Relaxed surfaces of CsGaSe3 (P21/c)

Miller indices refer to the conventional cell with roughly a = 7.7 Å, b = 13.0 Å, c = 6.7 Å, beta = 106.1°. A slab's termination, or an adsorbate's site, needn't be the most stable one. Unless it was free, the lattice is the bulk crystal's, which may come from another functional.

A (110) slab (8 Cs, 8 Ga and 24 Se atoms), relaxed in PBEsol:
40
Lattice="6.7372 0 0 -2.0035 14.743 0 0 0 27.005" pbc="T T F"
Se 2.536 14.657 8.2
Cs 2.302 10.97 8.402
Se 3.656 7.482 8.503
Cs 3.979 3.583 8.574
Se 5.328 9.143 8.861
Se -0.786 12.863 9.217
Se 0.437 5.794 9.426
Se 0.787 2.084 9.455
Ga 4.424 14.667 9.645
Ga 1.026 14.207 10.013
Ga -0.244 7.848 10.525
Ga 3.108 7.349 10.856
Se 2.369 1.527 11.133
Se 1.966 5.228 11.154
Se 1.576 9.129 11.419
Se 2.171 12.955 11.743
Se 3.856 14.611 12.019
Se 4.979 7.346 12.343
Cs 5.185 11.07 12.427
Cs 5.778 3.63 12.471
Cs 1.686 7.292 14.534
Cs 0.275 14.596 14.578
Se 2.485 3.576 14.662
Se 1.604 11.055 14.986
Se 3.289 12.71 15.262
Se 5.888 1.793 15.586
Se 5.498 5.694 15.851
Se 5.095 9.396 15.872
Ga 4.356 3.574 16.149
Ga 0.971 3.075 16.48
Ga 4.434 11.458 16.992
Ga 1.036 10.999 17.36
Se 0.289 5.128 17.578
Se -0.06 8.838 17.55
Se -0.491 12.802 17.788
Se 2.136 1.779 18.144
Cs 3.485 7.339 18.431
Se 3.807 3.44 18.502
Cs 3.159 14.696 18.603
Se 2.924 11.008 18.805

A (010) slab (4 Cs, 4 Ga and 12 Se atoms), relaxed in PBEsol:
20
Lattice="6.7372 0 0 -2.0035 7.3264 0 0 0 27.2996" pbc="T T F"
Se 0.797 5.759 8.115
Cs 1.008 1.655 8.493
Se 4.56 3.633 9.43
Se 2.355 6.976 9.427
Ga -0.333 4.983 10.104
Ga 3.044 5.013 10.682
Se 1.209 3.671 11.436
Se -0.86 6.948 11.433
Cs 4.319 1.841 12.645
Se 4.151 5.864 12.658
Se 0.583 1.462 14.642
Cs 0.415 5.486 14.655
Se 5.594 0.379 15.867
Se 3.525 3.656 15.863
Ga 1.69 2.314 16.617
Ga 5.067 2.343 17.196
Se 2.379 0.351 17.872
Se 0.174 3.694 17.87
Cs 3.725 5.672 18.807
Se 3.936 1.568 19.185

A (100) slab (8 Cs, 8 Ga and 24 Se atoms), relaxed in PBEsol:
40
Lattice="6.7372 0 0 0 12.7938 0 0 0 30.2983" pbc="T T F"
Se 2.413 2.261 8.314
Se 5.782 4.136 8.314
Se 3.95 0.919 9.536
Se 0.582 5.478 9.536
Cs 4.168 7.083 9.729
Cs 0.8 12.107 9.729
Ga 5.13 2.9 10.279
Ga 1.762 3.497 10.279
Se 1.134 8.625 11.338
Se 4.503 10.566 11.338
Se 0.229 2.234 11.672
Se 3.598 4.163 11.672
Ga 2.972 9.3 12.709
Ga 6.341 9.891 12.709
Cs 3.795 0.976 13.39
Cs 0.426 5.42 13.39
Se 4.112 7.329 13.553
Se 0.743 11.861 13.553
Se 5.723 8.656 14.699
Se 2.355 10.535 14.699
Se 0.376 2.259 15.6
Se 3.744 4.138 15.6
Se 1.987 0.932 16.745
Se 5.355 5.465 16.745
Cs 2.304 7.373 16.908
Cs 5.672 11.817 16.908
Ga 3.126 2.903 17.589
Ga 6.495 3.494 17.589
Se 5.87 8.63 18.626
Se 2.501 10.56 18.626
Se 4.965 2.228 18.96
Se 1.596 4.169 18.96
Ga 0.969 9.297 20.019
Ga 4.337 9.894 20.019
Cs 1.93 0.686 20.569
Cs 5.299 5.71 20.569
Se 2.148 7.316 20.762
Se 5.517 11.875 20.762
Se 3.686 8.658 21.984
Se 0.317 10.533 21.984

A (011) slab (12 Cs, 12 Ga and 36 Se atoms), relaxed in PBEsol:
60
Lattice="7.5954 0 0 1.7771 14.3496 0 0 0 33.3608" pbc="T T F"
Se 6.625 4.858 8.188
Cs 3.558 8.754 8.682
Se 7.165 8.673 8.843
Se 5.007 13.732 8.836
Se 7.557 2.862 9.082
Se 6.131 11.527 9.255
Cs 3.793 2.939 9.546
Ga 7.589 6.578 9.626
Ga 4.404 12.376 10.7
Se 1.955 5.819 10.765
Se 2.393 11.149 10.984
Ga 7.981 4.011 11.174
Cs 8.154 14.153 11.236
Se 5.916 5.376 11.412
Cs 7.139 8.958 12.519
Se 5.01 13.476 12.709
Se 0.919 2.511 12.905
Ga 3.015 10.605 13.234
Se 3.474 8.22 13.32
Se 4.673 2.206 13.844
Se 6.283 5.705 13.764
Se 5.097 11.503 14.059
Ga 6.73 3.386 14.295
Se 8.88 11.161 14.805
Cs 2.548 5.182 14.861
Se 5.393 0.273 15.019
Se 4.31 8.569 15.516
Cs 3.402 14.307 15.788
Ga 2.215 9.549 16.315
Se 7.433 3.269 16.579
Se 8.245 7.772 16.782
Ga 5.867 1.492 17.046
Cs 6.457 11.083 17.573
Se 3.772 2.472 17.845
Se 2.689 10.768 18.342
Cs 5.534 5.859 18.499
Se 8.575 14.23 18.556
Ga 1.353 7.655 19.066
Se 4.763 13.887 19.302
Se 3.409 8.835 19.517
Se 1.8 5.336 19.597
Se 4.609 2.821 20.041
Ga 5.067 0.437 20.126
Se 7.163 8.53 20.456
Se 4.849 11.915 20.652
Cs 0.943 2.083 20.842
Se 2.166 5.665 21.949
Cs 1.705 11.238 22.125
Ga 7.697 7.03 22.187
Se 7.467 14.241 22.377
Se 6.128 5.222 22.596
Ga 5.456 13.015 22.66
Ga 8.089 4.463 23.734
Cs 4.289 8.102 23.815
Se 3.728 13.863 24.106
Se 8.121 8.179 24.278
Se 0.918 2.369 24.518
Se 4.852 11.659 24.525
Cs 4.524 2.287 24.678
Se 1.457 6.183 25.173

A (021) slab (12 Cs, 12 Ga and 36 Se atoms), relaxed in PBEsol with the first 24 atoms held:
60
Lattice="7.5954 0 0 3.5542 18.2375 0 0 0 30.2184" pbc="T T F"
Se 4.973 15.07 12.749
Se 7.854 12.211 12.786
Se 2.623 2.88 12.911
Se 7.337 5.739 12.874
Se 4.084 11.324 13.575
Ga 5.778 13.04 13.724
Se 6.449 2.077 13.785
Se 10.701 18.073 14.165
Cs 9.074 8.712 14.516
Ga 0.929 3.002 14.629
Cs 7.006 17.468 14.873
Se 8.036 5.324 15.109
Se 5.378 7.995 15.11
Cs 9.962 14.088 15.345
Ga 4.889 10.317 15.589
Cs 4.34 4.606 15.702
Se 6.266 13.483 16.053
Se 6.965 11.242 16.433
Ga 7.636 0.279 16.495
Se 1.734 1.995 16.643
Se 6.077 7.58 17.345
Se 3.196 10.439 17.308
Se 5.56 1.108 17.433
Se 4.4 16.486 17.47
Se 5.147 0.857 7.822
Se 2.959 1.802 8.371
Se 5.978 15.984 8.965
Se 7.951 6.5 9.306
Ga 7.258 17.924 9.3
Se 1.334 4.321 9.529
Cs 5.258 3.769 10.269
Cs 3.142 13.221 10.269
Se 9.46 9.983 10.419
Ga 2.009 7.759 10.47
Se 7.172 12.68 10.555
Cs 0.36 0.363 10.759
Ga 6.676 14.998 11.028
Cs 5.876 9.274 11.198
Se 7.88 18.201 11.602
Ga 1.752 4.799 11.846
Se 3.459 6.54 11.856
Se 8.709 15.985 11.894
Se 8.259 15.571 18.325
Se 2.36 6.779 18.363
Ga 4.067 8.519 18.372
Se 9.088 13.355 18.617
Cs 7.537 4.044 19.02
Ga 10.292 16.558 19.191
Cs 5.459 12.955 19.46
Se 6.241 0.638 19.663
Ga 3.809 5.56 19.749
Se 3.954 3.335 19.799
Cs 2.677 0.097 19.949
Cs 8.156 9.55 19.95
Se 4.484 8.998 20.69
Se 5.463 6.819 20.913
Ga 9.71 13.632 20.919
Se 3.394 15.572 21.254
Se 2.859 11.516 21.847
Se 8.266 12.461 22.396

A (11-1) slab (12 Cs, 12 Ga and 36 Se atoms), relaxed in PBEsol:
60
Lattice="8.7226 0 0 -3.6562 13.9894 0 0 0 31.9375" pbc="T T F"
Se 6.809 3.21 7.81
Se 5.438 1.225 8.208
Se 1.488 6.263 8.433
Se -3.365 13.735 8.777
Ga 7.562 1.552 9.308
Ga 2.757 7.599 9.669
Cs 3.838 3.893 9.891
Se 5.098 7.622 9.957
Se 2.166 0.426 10.064
Cs -2.102 10.85 10.725
Cs -0.622 5.671 11.14
Se 1.604 9.061 11.193
Cs 2.046 12.924 11.206
Se 7.574 2.071 11.627
Ga 0.922 0.949 12.066
Ga 4.689 7.935 12.307
Se 3.34 9.93 12.578
Se 3.311 6.116 13.133
Se 2.274 2.543 13.256
Se 5.153 4.644 13.394
Se -1.993 8.283 13.494
Se -3.188 13.013 13.461
Se 4.039 0.999 13.68
Se 0.184 11.228 14.12
Ga -1.073 13.259 14.55
Ga 6.474 6.197 14.689
Se -0.083 5.226 15.017
Se 2.067 12.218 15.18
Cs 7.518 1.651 15.352
Cs 1.68 8.371 15.597
Cs 5.632 10.452 16.34
Cs 3.451 3.182 16.586
Se 5.245 6.605 16.757
Se -1.327 13.596 16.92
Ga 0.839 12.626 17.249
Ga -0.337 5.563 17.387
Se -1.594 7.595 17.817
Se 6.929 3.835 18.257
Se 0.583 10.54 18.444
Se 5.816 0.189 18.543
Se 1.778 5.809 18.476
Se -0.028 2.291 18.682
Se 4.002 12.706 18.804
Se 3.973 8.893 19.36
Ga 2.624 10.888 19.631
Ga 1.324 3.885 19.872
Se 3.395 2.763 20.31
Cs 5.266 5.899 20.732
Se 5.708 9.761 20.745
Cs -0.788 13.151 20.798
Cs 0.691 7.973 21.212
Se 0.08 4.407 21.873
Cs 7.131 0.94 22.046
Se 2.214 11.201 21.981
Ga 4.555 11.223 22.268
Ga 3.407 3.281 22.629
Se 1.955 5.087 23.161
Se -2.898 12.56 23.504
Se 5.531 3.608 23.729
Se 4.16 1.623 24.127

A (10-2) slab (16 Cs, 16 Ga and 48 Se atoms), relaxed in PBEsol with the first 28 atoms held:
80
Lattice="12.7938 0 0 0 14.905 0 0 0 29.0728" pbc="T T F"
Se 4.158 7.005 12.321
Se 2.239 14.457 12.321
Ga 9.305 4.21 12.475
Ga 9.886 11.663 12.475
Ga 3.489 1.391 13.286
Ga 2.908 8.844 13.286
Se 10.555 6.049 13.441
Se 8.636 13.502 13.441
Cs 11.776 0.694 13.948
Cs 7.415 8.146 13.948
Se 8.576 2.557 14.041
Se 10.615 10.009 14.041
Se 5.46 0.377 14.26
Se 0.937 7.829 14.26
Se 11.857 4.608 14.813
Se 7.334 12.06 14.813
Se 2.179 2.428 15.031
Se 4.218 9.88 15.031
Cs 5.379 4.291 15.125
Cs 1.018 11.743 15.125
Se 2.239 6.388 15.632
Se 4.158 13.84 15.632
Ga 9.886 3.593 15.787
Ga 9.305 11.046 15.787
Ga 2.908 0.774 16.598
Ga 3.489 8.227 16.598
Se 8.636 5.432 16.752
Se 10.555 12.884 16.752
Se 3.114 2.618 7.629
Se 3.283 10.07 7.629
Cs 4.14 6.001 7.958
Cs 2.257 13.453 7.958
Se 4.872 0.842 8.259
Se 1.525 8.295 8.259
Se 0.098 5.896 8.904
Se 6.299 13.349 8.904
Ga 3.336 1.854 9.843
Ga 10.92 5.187 9.79
Ga 3.061 9.306 9.843
Ga 8.271 12.639 9.79
Se 8.962 6.546 9.927
Se 10.229 13.999 9.927
Se 1.293 0.822 10.556
Cs 7.451 1.48 10.62
Se 5.104 8.274 10.556
Cs 11.739 8.933 10.62
Se 10.729 3.108 10.867
Se 8.461 10.56 10.867
Se 7.481 5.256 11.269
Se 11.71 12.709 11.269
Se 4.32 2.993 11.7
Se 2.077 10.446 11.7
Cs 1.196 4.713 12.067
Cs 5.201 12.165 12.067
Cs 7.593 0.271 17.006
Cs 11.598 7.724 17.006
Se 10.717 1.991 17.373
Se 8.473 9.444 17.373
Se 5.313 7.18 17.804
Se 1.084 14.633 17.804
Se 4.333 1.877 18.206
Se 2.064 9.329 18.206
Cs 1.054 3.504 18.453
Se 7.69 4.163 18.517
Cs 5.342 10.957 18.453
Se 11.501 11.615 18.517
Se 3.832 5.89 19.146
Se 2.565 13.343 19.146
Ga 9.733 3.131 19.23
Ga 9.458 10.583 19.23
Ga 1.874 7.25 19.283
Ga 4.523 14.703 19.283
Se 12.695 6.541 20.169
Se 6.495 13.993 20.169
Se 11.269 4.142 20.814
Se 7.922 11.595 20.814
Cs 8.654 6.436 21.115
Cs 10.537 13.889 21.115
Se 9.511 2.367 21.444
Se 9.68 9.819 21.444
